Relaxed structures: R-3m PtCoO2(0001) on Fm-3m CoSi2(111)

7 cells of PtCoO2(0001) on 4 of CoSi2(111), with [5-4-10] along [10-1]; the film is strained by +0.8% and +0.8% in the plane and −0.1% along its normal. The learned potential PET-MAD placed the film on the substrate, for up to three pairs of terminations. DFT then relaxed up to 6 Å on each side of the interface, with the rest of the substrate held and the rest of the film rigid, and the same atoms of each slab alone.

The interface (30 Co, 28 O, 14 Pt and 32 Si atoms), relaxed in r2SCAN+rVV10:
104
Lattice="7.5065 0 0 -3.7533 6.5009 0 0 0 35.84" pbc="T T F"
Si -0.005 2.168 6.842
Si 3.748 2.168 6.842
Si -1.882 5.418 6.842
Si 1.871 5.418 6.842
Co 1.873 3.248 7.459
Co 5.626 3.248 7.459
Co -0.004 6.499 7.459
Co 3.749 6.499 7.459
Si 1.873 1.083 8.236
Si 5.626 1.083 8.236
Si -0.004 4.333 8.236
Si 3.749 4.333 8.236
Si 3.75 0.002 9.759
Si 7.504 0.002 9.759
Si 1.874 3.252 9.759
Si 5.627 3.252 9.759
Co 1.87 1.084 10.532
Co 5.623 1.084 10.532
Co -0.007 4.334 10.532
Co 3.747 4.334 10.532
Si -0.003 2.168 11.299
Si 3.75 2.168 11.299
Si -1.88 5.418 11.299
Si 1.873 5.418 11.299
Si 1.883 1.08 12.816
Si 5.636 1.068 12.835
Si 0.017 4.334 12.835
Si 3.75 4.338 12.835
Co 0.031 2.149 13.587
Co 3.733 2.15 13.587
Co -1.873 5.444 13.589
Co 1.881 5.416 13.636
Si -1.872 3.248 14.243
Si 7.5 0.001 14.416
Si 1.885 3.256 14.415
Si 0.005 6.491 14.416
Si 3.721 2.133 15.837
Si 0.046 2.155 15.837
Si -1.89 5.463 15.839
Si 1.877 5.417 15.906
Co -1.875 3.251 16.454
Co 1.878 3.252 16.805
Co 0.004 6.5 16.807
Co 3.751 6.497 16.811
Si 5.72 1.244 17.3
Si 3.848 4.174 17.304
Si -0.181 4.332 17.299
Si 1.877 1.085 17.455
Pt -1.876 3.257 19.082
Pt 4.971 0.443 19.238
Pt 0.186 1.293 19.158
Pt 2.906 2.45 19.16
Pt 0.884 4.083 19.238
Pt 3.525 5.229 19.24
Pt -1.213 6.025 19.161
O 5.096 0.461 21.321
O 0.26 1.41 21.281
O 2.968 2.325 21.28
O -1.875 3.253 21.254
O 0.811 4.185 21.321
O 3.481 5.112 21.321
O -1.347 6.024 21.281
Co 1.878 1.086 22.233
Co 4.562 2.018 22.242
Co -0.271 2.944 22.242
Co -2.41 4.796 22.242
Co 6.702 0.163 22.259
Co 2.42 3.871 22.259
Co 0.266 5.725 22.258
O 3.481 0.779 23.203
O 6.166 1.712 23.205
O 1.342 2.626 23.203
O 4.03 3.56 23.205
O -0.808 4.486 23.205
O 1.878 5.42 23.216
O -2.942 6.352 23.203
Pt 3.49 0.776 25.209
Pt 6.171 1.704 25.209
Pt 1.345 2.633 25.209
Pt 4.026 3.562 25.209
Pt -0.8 4.491 25.209
Pt 1.881 5.419 25.209
Pt -2.945 6.348 25.209
O 3.495 0.776 27.179
O 6.176 1.705 27.179
O 1.351 2.633 27.179
O 4.032 3.562 27.179
O -0.794 4.491 27.179
O 1.887 5.419 27.179
O -2.939 6.348 27.179
Co 5.103 0.466 28.167
Co 0.278 1.395 28.167
Co 2.958 2.324 28.167
Co -1.867 3.252 28.167
Co 0.814 4.181 28.167
Co 3.495 5.11 28.167
Co -1.331 6.038 28.167
O 6.712 0.157 29.03
O 1.886 1.085 29.03
O 4.567 2.014 29.03
O -0.258 2.942 29.03
O 2.422 3.871 29.03
O -2.403 4.8 29.03
O 0.278 5.729 29.03

The strained slab of R-3m PtCoO2(0001) alone (14 Co, 28 O and 14 Pt atoms), relaxed in r2SCAN+rVV10:
56
Lattice="7.5065 0 0 -3.7533 6.5009 0 0 0 23.04" pbc="T T F"
Pt 5.097 0.469 6.641
Pt 0.271 1.398 6.64
Pt 2.952 2.327 6.641
Pt -1.873 3.255 6.641
Pt 0.808 4.184 6.641
Pt 3.489 5.113 6.641
Pt -1.337 6.041 6.641
O 5.096 0.464 8.681
O 0.271 1.393 8.68
O 2.951 2.321 8.68
O -1.874 3.249 8.68
O 0.807 4.178 8.68
O 3.487 5.107 8.68
O -1.338 6.036 8.68
Co 6.705 0.154 9.635
Co 1.879 1.083 9.635
Co 4.56 2.012 9.635
Co -0.266 2.94 9.635
Co 2.415 3.869 9.635
Co -2.411 4.798 9.634
Co 0.271 5.726 9.635
O 3.488 0.773 10.598
O 6.168 1.702 10.598
O 1.343 2.63 10.598
O 4.024 3.559 10.598
O -0.802 4.488 10.598
O 1.88 5.417 10.598
O -2.947 6.345 10.598
Pt 3.49 0.774 12.601
Pt 6.171 1.703 12.601
Pt 1.345 2.631 12.601
Pt 4.026 3.56 12.601
Pt -0.799 4.489 12.601
Pt 1.881 5.418 12.601
Pt -2.944 6.346 12.601
O 3.496 0.774 14.572
O 6.177 1.703 14.572
O 1.351 2.631 14.572
O 4.032 3.56 14.572
O -0.793 4.489 14.572
O 1.887 5.418 14.572
O -2.938 6.346 14.572
Co 5.104 0.464 15.56
Co 0.278 1.393 15.56
Co 2.959 2.322 15.56
Co -1.867 3.251 15.56
Co 0.814 4.179 15.56
Co 3.495 5.108 15.56
Co -1.331 6.037 15.56
O 6.712 0.155 16.422
O 1.887 1.083 16.422
O 4.568 2.012 16.422
O -0.258 2.941 16.422
O 2.423 3.869 16.422
O -2.403 4.798 16.422
O 0.278 5.727 16.422
